Relaxed structures: I-42m V3S(110) on I4/mcm CuAl2(110)

4 cells of V3S(110) on 6 of CuAl2(110), with [1-1-3] along [1-1-1]; the film is strained by +4.7% and −3.1% in the plane and +0.0% along its normal. The learned potential PET-MAD placed the film on the substrate, for up to three pairs of terminations. DFT then relaxed up to 6 Å on each side of the interface, with the rest of the substrate held and the rest of the film rigid, and the same atoms of each slab alone.

The interface (72 Al, 36 Cu, 32 S and 96 V atoms), relaxed in r2SCAN+rVV10:
236
Lattice="-4.7912 8.4711 0 -9.5824 -8.4711 0 0 0 38.4" pbc="T T F"
Al -9.586 -6.35 6.998
Al -11.981 -2.114 6.998
Al -7.19 -2.114 6.998
Al -2.399 -2.114 6.998
Al -9.586 2.121 6.998
Al -4.795 2.121 6.998
Cu -10.781 -4.234 7.437
Cu -8.384 -4.235 7.433
Cu -5.99 -4.234 7.437
Cu -13.176 0.002 7.437
Cu -10.78 0 7.433
Cu -8.385 0.002 7.437
Cu -5.988 0 7.433
Cu -3.594 0.002 7.437
Cu -1.197 0 7.433
Cu -8.384 4.236 7.433
Cu -5.99 4.237 7.437
Cu -3.593 4.236 7.433
Al -7.187 -6.352 8.146
Al -9.583 -2.116 8.146
Al -4.792 -2.116 8.146
Al -7.187 2.119 8.146
Al -2.396 2.119 8.146
Al -4.792 6.355 8.146
Al -9.584 -7.717 9.539
Al -9.584 -4.982 9.538
Al -11.979 -3.481 9.539
Al -7.188 -3.481 9.539
Al -11.98 -0.746 9.538
Al -7.188 -0.746 9.538
Al -2.397 -0.746 9.538
Al -9.584 0.754 9.539
Al -4.792 0.754 9.539
Al -9.584 3.489 9.538
Al -4.793 3.489 9.538
Al -7.188 4.99 9.539
Al -7.186 -6.353 10.873
Al -9.582 -2.117 10.873
Al -4.791 -2.117 10.873
Al -7.186 2.118 10.873
Al -2.395 2.118 10.873
Al -4.791 6.354 10.873
Cu -10.78 -4.236 11.624
Cu -8.385 -4.236 11.624
Cu -5.989 -4.236 11.624
Cu -13.176 0 11.624
Cu -10.78 0 11.624
Cu -8.385 0 11.624
Cu -5.989 0 11.624
Cu -3.593 0 11.624
Cu -1.198 0 11.624
Cu -8.385 4.236 11.624
Cu -5.989 4.236 11.624
Cu -3.593 4.235 11.624
Al -9.582 -6.353 12.394
Al -11.978 -2.118 12.394
Al -7.187 -2.118 12.394
Al -2.396 -2.118 12.394
Al -9.582 2.118 12.394
Al -4.791 2.118 12.394
Al -7.201 -5.021 13.72
Al -9.583 -3.474 13.733
Al -4.808 -3.506 13.735
Al -4.779 -0.805 13.675
Al -2.413 0.749 13.736
Al -11.97 0.752 13.734
Al -7.209 0.783 13.7
Al -2.418 3.439 13.705
Al -7.205 3.472 13.704
Al -4.779 5.043 13.682
Al -4.812 7.731 13.721
Al -9.581 -0.752 13.752
Al -9.619 -6.401 15.084
Al -11.934 -2.155 15.057
Al -7.231 -2.164 15.113
Al -2.497 -2.083 15.058
Al -9.565 2.082 15.115
Al -4.865 2.144 15.101
Cu -6.002 -0.048 15.659
Cu -6.026 4.332 15.69
Cu -10.822 -4.304 15.812
Cu -8.427 -4.29 15.821
Cu -5.976 -4.287 15.809
Cu -13.179 -0.038 15.785
Cu -3.618 0.01 15.818
Cu -3.608 4.242 15.786
Cu -10.774 -0.021 15.912
Cu -8.39 0.018 15.873
Cu -1.224 -0.004 15.881
Cu -8.397 4.174 15.866
Al -7.21 -6.372 16.709
Al -4.802 6.349 16.701
Al -2.463 2.083 16.791
Al -9.576 -2.28 16.909
Al -4.678 -1.939 17.079
Al -7.667 2.111 17.341
Al -12.031 -1.193 17.718
Al -7.057 -0.822 17.712
Al -5.03 0.927 17.693
Al -4.993 3.538 17.71
Al -7.076 5.305 17.681
Al -7.163 -3.488 17.761
Al -9.666 -5.163 17.851
Al -9.456 -7.987 17.986
Al -12.057 -3.955 18.144
Al -2.555 -0.331 18.182
Al -9.624 0.04 18.228
Al -9.484 3.978 18.166
V -1.94 2.071 19.591
V -10.508 -2.165 19.657
V -5.497 6.584 19.674
V -3.346 -2.214 19.781
V -7.847 -1.932 19.847
V -9.098 2.05 19.814
V -6.397 2.301 19.832
V -5.362 -0.457 19.855
V -8.82 -6.259 19.993
V -6.652 -4.709 19.998
V -12.659 -0.361 20.083
V -4.218 3.788 20.108
S -11.354 1.519 20.29
S -4.162 1.522 20.322
S -8.893 -3.884 20.361
S -5.573 -2.675 20.417
S -12.772 -2.623 20.399
S -7.544 0.355 20.406
S -6.461 4.605 20.398
S -0.478 0.332 20.462
V -11.104 -4.387 20.846
V -9.844 -0.149 20.954
V -2.686 -0.14 20.986
V -8.688 4.076 20.956
V -10.429 -6.742 22.313
V -8.517 -5.125 22.304
V -6.534 -3.485 22.332
V -9.236 -2.533 22.288
V -11.659 -1.795 22.299
V -4.482 -1.782 22.307
V -7.241 -0.911 22.298
V -12.47 0.773 22.291
V -5.289 0.769 22.257
V -8.021 1.702 22.299
V -10.508 2.458 22.312
V -3.283 2.456 22.307
V -6.081 3.324 22.318
V -4.123 4.979 22.333
V -6.839 5.937 22.302
V -4.872 7.543 22.329
V -11.106 -4.39 23.477
V -9.895 -0.156 23.49
V -2.712 -0.156 23.502
V -8.709 4.083 23.496
S -8.9 -3.882 24.202
S -12.627 -2.706 24.23
S -5.447 -2.701 24.227
S -7.697 0.343 24.196
S -0.506 0.352 24.201
S -11.423 1.523 24.232
S -4.251 1.531 24.21
S -6.498 4.584 24.205
V -6.568 -4.653 24.648
V -5.362 -0.411 24.637
V -6.601 2.322 24.649
V -8.999 -6.143 24.654
V -7.806 -1.909 24.652
V -12.551 -0.415 24.651
V -4.164 3.812 24.655
V -5.404 6.562 24.653
V -10.456 -2.27 24.949
V -3.269 -2.27 24.949
V -9.258 1.965 24.949
V -2.071 1.965 24.949
V -11.053 -4.389 26.296
V -9.855 -0.154 26.296
V -2.668 -0.154 26.296
V -8.658 4.082 26.296
V -9.614 -8.282 26.564
V -8.416 -4.047 26.564
V -5.957 -2.53 26.564
V -7.219 0.189 26.564
V -11.946 1.706 26.564
V -4.76 1.706 26.564
V -6.021 4.424 26.564
V -3.562 5.942 26.564
S -9.493 -6.073 26.948
S -6.087 -4.84 26.94
S -8.295 -1.838 26.948
S -12.076 -0.605 26.94
S -4.889 -0.605 26.94
S -7.097 2.398 26.948
S -3.691 3.631 26.94
S -5.899 6.633 26.948
V -10.476 -2.166 27.869
V -3.289 -2.166 27.869
V -9.278 2.07 27.869
V -2.092 2.07 27.869
V -9.714 -4.583 28.651
V -5.125 -3.744 28.651
V -8.516 -0.347 28.651
V -1.329 -0.347 28.651
V -11.114 0.491 28.651
V -3.928 0.491 28.651
V -7.318 3.888 28.651
V -2.73 4.727 28.651
V -9.198 -7.034 29.139
V -6.829 -5.487 29.15
V -8 -2.799 29.139
V -12.818 -1.251 29.15
V -5.631 -1.251 29.15
V -6.802 1.437 29.139
V -4.434 2.984 29.15
V -5.604 5.672 29.139
V -11.306 -5.173 30.491
V -10.108 -0.938 30.491
V -2.921 -0.938 30.491
V -8.91 3.298 30.491
V -10.711 -3.103 30.566
V -3.524 -3.103 30.566
V -9.513 1.132 30.566
V -2.326 1.132 30.566
V -8.539 -4.917 30.904
V -6.28 -3.353 30.91
V -7.341 -0.682 30.904
V -12.269 0.882 30.91
V -5.082 0.882 30.91
V -6.143 3.554 30.904
V -3.885 5.118 30.91
V -4.945 7.789 30.904
S -9.729 -6.861 31.491
S -8.532 -2.625 31.491
S -12.279 -1.417 31.496
S -5.092 -1.417 31.496
S -7.334 1.61 31.491
S -11.081 2.818 31.496
S -3.894 2.818 31.496
S -6.136 5.846 31.491

The strained slab of I-42m V3S(110) alone (32 S and 96 V atoms), relaxed in r2SCAN+rVV10:
128
Lattice="-4.7912 8.4711 0 -9.5824 -8.4711 0 0 0 25.6" pbc="T T F"
S -9.139 -4.759 6.822
S -5.707 -3.56 6.811
S -7.941 -0.523 6.821
S -0.754 -0.523 6.821
S -11.696 0.675 6.811
S -4.509 0.675 6.811
S -6.743 3.712 6.822
S -3.311 4.911 6.811
V -9.207 -7.021 7.543
V -6.829 -5.518 7.525
V -8.008 -2.786 7.543
V -12.818 -1.282 7.525
V -5.631 -1.282 7.525
V -6.811 1.45 7.543
V -4.434 2.953 7.525
V -5.613 5.685 7.543
V -11.334 -5.237 7.854
V -10.711 -3.105 7.893
V -3.524 -3.105 7.893
V -10.136 -1.002 7.854
V -2.949 -1.002 7.854
V -9.513 1.131 7.892
V -2.326 1.131 7.892
V -8.938 3.234 7.854
V -8.576 -4.939 9.227
V -6.25 -3.412 9.196
V -7.379 -0.703 9.227
V -12.239 0.824 9.196
V -5.052 0.824 9.196
V -6.18 3.532 9.227
V -3.855 5.059 9.196
V -4.983 7.768 9.227
V -10.309 -6.718 9.719
V -9.111 -2.482 9.72
V -11.735 -1.659 9.73
V -4.549 -1.659 9.73
V -7.913 1.753 9.719
V -10.537 2.576 9.73
V -3.35 2.577 9.73
V -6.716 5.989 9.72
V -11.074 -4.309 10.485
V -9.876 -0.073 10.485
V -2.689 -0.073 10.485
V -8.678 4.162 10.485
S -8.915 -3.951 11.445
S -7.718 0.285 11.444
S -0.531 0.285 11.445
S -6.52 4.52 11.445
S -12.649 -2.765 11.461
S -5.462 -2.765 11.461
S -11.451 1.471 11.461
S -4.265 1.471 11.461
V -8.939 -6.181 11.797
V -6.612 -4.65 11.795
V -7.742 -1.945 11.797
V -12.601 -0.414 11.795
V -5.415 -0.414 11.795
V -6.544 2.29 11.797
V -4.217 3.821 11.795
V -5.346 6.526 11.797
V -10.448 -2.263 12.138
V -3.261 -2.263 12.138
V -9.25 1.973 12.138
V -2.063 1.973 12.138
V -11.046 -4.382 13.485
V -9.848 -0.147 13.485
V -2.661 -0.147 13.485
V -8.65 4.089 13.485
V -9.607 -8.275 13.753
V -8.409 -4.039 13.753
V -5.95 -2.522 13.753
V -7.211 0.196 13.753
V -11.939 1.713 13.753
V -4.752 1.713 13.753
V -6.013 4.432 13.753
V -3.554 5.949 13.753
S -9.485 -6.066 14.137
S -6.079 -4.833 14.129
S -8.287 -1.831 14.137
S -12.068 -0.598 14.129
S -4.881 -0.598 14.129
S -7.089 2.405 14.137
S -3.684 3.638 14.129
S -5.892 6.64 14.137
V -10.469 -2.158 15.058
V -3.282 -2.158 15.058
V -9.271 2.077 15.058
V -2.084 2.077 15.058
V -9.706 -4.576 15.839
V -5.118 -3.737 15.84
V -8.508 -0.34 15.839
V -1.322 -0.34 15.839
V -11.107 0.499 15.84
V -3.92 0.499 15.84
V -7.311 3.895 15.839
V -2.722 4.734 15.84
V -9.19 -7.027 16.327
V -6.822 -5.48 16.339
V -7.992 -2.791 16.327
V -12.811 -1.244 16.339
V -5.624 -1.244 16.339
V -6.794 1.444 16.327
V -4.426 2.991 16.339
V -5.596 5.68 16.327
V -11.298 -5.166 17.68
V -10.1 -0.93 17.68
V -2.913 -0.93 17.68
V -8.902 3.305 17.68
V -10.703 -3.096 17.755
V -3.516 -3.096 17.755
V -9.505 1.139 17.755
V -2.318 1.139 17.755
V -8.531 -4.91 18.093
V -6.273 -3.346 18.099
V -7.333 -0.675 18.093
V -12.262 0.889 18.099
V -5.075 0.889 18.099
V -6.135 3.561 18.093
V -3.877 5.125 18.099
V -4.938 7.796 18.093
S -9.722 -6.853 18.68
S -8.524 -2.618 18.68
S -12.271 -1.41 18.685
S -5.084 -1.41 18.685
S -7.326 1.618 18.68
S -11.073 2.825 18.685
S -3.886 2.825 18.685
S -6.128 5.853 18.68

The interface (72 Al, 36 Cu, 32 S and 96 V atoms), relaxed in r2SCAN+rVV10:
236
Lattice="-4.7912 8.4711 0 -9.5824 -8.4711 0 0 0 38.4" pbc="T T F"
Al -9.591 -7.723 6.94
Al -9.588 -4.974 6.938
Al -11.986 -3.487 6.94
Al -7.195 -3.487 6.94
Al -11.983 -0.738 6.938
Al -7.192 -0.738 6.938
Al -2.401 -0.738 6.938
Al -9.591 0.748 6.94
Al -4.8 0.748 6.94
Al -9.588 3.497 6.938
Al -4.796 3.497 6.938
Al -7.195 4.984 6.94
Al -7.191 -6.35 8.189
Al -9.587 -2.114 8.189
Al -4.796 -2.114 8.189
Al -7.191 2.121 8.189
Al -2.4 2.121 8.189
Al -4.796 6.357 8.189
Cu -10.784 -4.23 9.074
Cu -8.389 -4.231 9.077
Cu -5.992 -4.23 9.074
Cu -13.179 0.005 9.074
Cu -10.784 0.005 9.077
Cu -8.388 0.005 9.074
Cu -5.993 0.005 9.077
Cu -3.597 0.005 9.074
Cu -1.202 0.005 9.077
Cu -8.389 4.24 9.077
Cu -5.992 4.241 9.074
Cu -3.597 4.24 9.077
Al -9.588 -6.348 9.777
Al -11.984 -2.112 9.777
Al -7.192 -2.112 9.777
Al -2.401 -2.112 9.777
Al -9.588 2.123 9.777
Al -4.797 2.123 9.777
Al -7.189 -5.002 11.17
Al -9.586 -3.455 11.173
Al -4.794 -3.455 11.173
Al -9.585 -0.767 11.17
Al -4.793 -0.767 11.17
Al -11.981 0.781 11.173
Al -7.19 0.781 11.173
Al -2.399 0.781 11.173
Al -7.189 3.469 11.17
Al -2.398 3.469 11.17
Al -4.794 5.017 11.173
Al -4.793 7.704 11.17
Al -9.582 -6.353 12.497
Al -11.978 -2.118 12.497
Al -7.187 -2.118 12.497
Al -2.396 -2.118 12.497
Al -9.582 2.118 12.497
Al -4.791 2.118 12.497
Cu -10.774 -4.231 13.248
Cu -8.378 -4.24 13.25
Cu -8.382 4.245 13.23
Cu -5.989 -4.233 13.257
Cu -13.179 -0.003 13.272
Cu -10.789 0.008 13.252
Cu -8.388 -0.007 13.252
Cu -5.982 -0.007 13.268
Cu -3.587 0.005 13.271
Cu -1.198 -0.011 13.277
Cu -5.985 4.245 13.264
Cu -3.586 4.241 13.272
Al -7.196 2.115 13.946
Al -9.586 -2.111 13.974
Al -4.787 -2.124 14.017
Al -11.971 2.114 14.039
Al -2.382 2.119 14.038
Al -4.779 6.358 14.101
Al -9.542 -5.082 15.29
Al -9.618 3.445 15.329
Al -7.236 5.026 15.331
Al -9.605 -7.818 15.413
Al -11.959 -3.456 15.36
Al -7.134 -3.495 15.364
Al -11.984 -0.746 15.38
Al -7.173 -0.749 15.366
Al -2.412 -0.74 15.422
Al -9.574 0.735 15.362
Al -4.783 0.76 15.358
Al -4.76 3.551 15.358
Al -9.554 -2.116 16.612
Al -7.271 2.062 16.585
Al -4.795 -2.124 16.71
Al -11.899 2.126 16.741
Al -2.363 2.086 16.733
Al -4.748 6.372 16.87
Cu -10.723 -4.3 17.324
Cu -8.422 4.118 17.345
Cu -8.374 -4.249 17.369
Cu -10.775 0.006 17.442
Cu -6.026 4.276 17.378
Cu -13.15 0.009 17.526
Cu -8.371 -0.045 17.503
Cu -3.605 0.032 17.547
Cu -5.988 0.051 17.507
Cu -1.216 -0.077 17.616
Cu -3.542 4.324 17.627
Cu -5.976 -4.247 17.706
Al -4.847 2.215 17.711
Al -9.547 -6.384 18.023
Al -7.235 -2.121 17.96
Al -11.699 -2.15 18.158
Al -7.317 6.164 18.218
Al -9.512 1.968 18.258
V -11.923 1.38 19.697
V -10.975 -4.535 19.788
V -9.79 -0.356 19.759
V -8.556 3.949 19.801
V -8.259 -4.317 19.935
V -2.545 -0.274 19.892
V -7.077 -0.161 19.977
V -14.286 -0.085 19.962
V -5.804 4.101 19.952
V -5.901 -2.872 20.131
V -4.725 1.3 20.06
V -3.585 5.579 20.157
S -6.019 -5.132 20.384
S -8.237 -2.068 20.416
S -4.787 -0.918 20.401
S -12.055 -0.81 20.446
S -6.97 2.164 20.36
S -3.574 3.287 20.384
S -5.758 6.416 20.414
S -9.357 -6.264 20.454
V -3.182 -2.559 20.996
V -10.467 -2.549 20.983
V -9.197 1.685 20.986
V -2.006 1.692 21.099
V -8.977 -7.566 22.325
V -7.016 -5.902 22.322
V -9.74 -4.942 22.35
V -5.029 -4.209 22.346
V -7.823 -3.33 22.338
V -8.555 -0.712 22.335
V -11.001 0.058 22.334
V -6.62 0.919 22.323
V -7.349 3.508 22.326
V -13.036 -1.672 22.366
V -5.833 -1.669 22.362
V -1.37 -0.722 22.358
V -3.834 0.036 22.367
V -4.626 2.589 22.363
V -2.633 4.269 22.373
V -5.429 5.139 22.35
V -10.427 -2.575 23.531
V -3.23 -2.587 23.532
V -9.216 1.663 23.523
V -2.023 1.657 23.548
S -9.401 -6.316 24.234
S -8.217 -2.08 24.24
S -7.011 2.155 24.235
S -5.965 -5.128 24.263
S -11.948 -0.889 24.265
S -4.76 -0.903 24.282
S -3.566 3.335 24.286
S -5.818 6.39 24.252
V -8.32 -4.338 24.699
V -5.883 -2.847 24.697
V -14.31 -0.1 24.698
V -7.133 -0.099 24.697
V -11.867 1.402 24.681
V -4.69 1.394 24.697
V -5.932 4.133 24.704
V -3.488 5.629 24.695
V -10.972 -4.696 24.994
V -9.774 -0.461 24.994
V -2.587 -0.461 24.994
V -8.576 3.775 24.994
V -10.372 -2.58 26.342
V -3.185 -2.58 26.342
V -9.174 1.655 26.342
V -1.987 1.655 26.342
V -8.933 -6.473 26.61
V -6.474 -4.956 26.61
V -7.735 -2.237 26.61
V -12.463 -0.72 26.61
V -5.276 -0.72 26.61
V -6.537 1.998 26.61
V -4.078 3.515 26.61
V -5.339 6.234 26.61
S -8.811 -4.264 26.994
S -12.592 -3.031 26.985
S -5.405 -3.031 26.985
S -7.613 -0.029 26.994
S -0.427 -0.029 26.994
S -11.395 1.204 26.985
S -4.208 1.204 26.985
S -6.416 4.207 26.994
V -10.993 -4.592 27.915
V -9.795 -0.356 27.915
V -2.608 -0.356 27.915
V -8.597 3.879 27.915
V -10.23 -7.009 28.696
V -9.033 -2.774 28.696
V -11.631 -1.935 28.697
V -4.444 -1.935 28.697
V -7.835 1.462 28.696
V -10.433 2.301 28.697
V -3.246 2.301 28.697
V -6.637 5.698 28.696
V -8.516 -5.225 29.184
V -6.148 -3.678 29.195
V -7.318 -0.989 29.184
V -12.137 0.558 29.195
V -4.95 0.558 29.195
V -6.121 3.246 29.184
V -3.752 4.793 29.195
V -4.923 7.482 29.184
V -10.624 -3.364 30.537
V -9.426 0.872 30.537
V -2.239 0.872 30.537
V -8.229 5.107 30.537
V -11.227 -5.53 30.612
V -10.029 -1.294 30.612
V -2.842 -1.294 30.612
V -8.831 2.942 30.612
V -9.055 -7.344 30.949
V -7.857 -3.108 30.949
V -6.66 1.127 30.949
V -5.462 5.363 30.949
V -6.797 -5.78 30.956
V -12.786 -1.544 30.956
V -5.599 -1.544 30.956
V -4.401 2.691 30.956
S -9.048 -5.051 31.537
S -5.608 -3.844 31.542
S -7.85 -0.816 31.537
S -11.597 0.392 31.542
S -4.41 0.392 31.542
S -6.652 3.42 31.537
S -3.212 4.627 31.542
S -5.455 7.655 31.537
